Relaxed point defects in Ir3In3Ge4 (Im-3m)

Each is one defect in a periodic cell, named by the atoms that it adds and removes. Nearby atoms may have rearranged, and its site needn't be the most stable one. Unless it was free, the lattice is the bulk crystal's, which may come from another functional.

One interstitial H atom (Ge16HIn12Ir12), relaxed in r2SCAN with the lattice free:
41
Lattice="-9.0522 0.0098 -0.0098 0.0098 -9.0522 0.0098 0.0098 -0.0098 9.0522" pbc="T T T"
Ge -7.568 -7.603 1.432
Ge -1.438 -1.473 1.432
Ge -7.591 -1.449 1.408
Ge -1.439 -7.601 1.485
Ir -4.513 -4.528 1.518
In -9.038 -4.527 2.224
In -4.513 -0.002 2.224
Ir -9.039 -0.002 2.929
Ge -5.974 -5.979 3.025
Ge -3.05 -5.99 2.982
Ge -5.96 -3.08 3.039
Ge -3.061 -3.067 3.025
In -2.24 -9.037 4.523
Ir -4.518 -7.482 4.481
In -0.003 -6.801 4.523
Ir -7.481 -4.528 4.487
Ir -1.559 -4.523 4.481
In -9.038 -2.265 4.486
Ir -4.513 -1.559 4.487
In -6.776 -0.002 4.486
Ge -3.219 -5.822 5.781
Ge -6.018 -5.99 5.949
Ge -5.974 -3.067 5.938
Ge -3.05 -3.023 5.949
Ir -9.024 -0.017 6.059
In -4.477 -9.037 6.759
H -2.24 -6.801 6.759
In -0.003 -4.564 6.759
Ir -4.518 -4.523 7.44
Ge -7.514 -7.601 7.56
Ge -7.568 -1.473 7.561
Ge -1.439 -1.526 7.56
Ge -1.261 -7.78 7.738
In -4.477 -6.801 8.996
Ir -9.014 -6.11 9.028
In -2.24 -4.564 8.996
In -6.766 -4.537 9.013
Ir -9.029 -2.98 9.013
In -4.503 -2.275 9.013
Ir -6.06 -0.011 9.013
Ir -2.931 -0.027 9.028
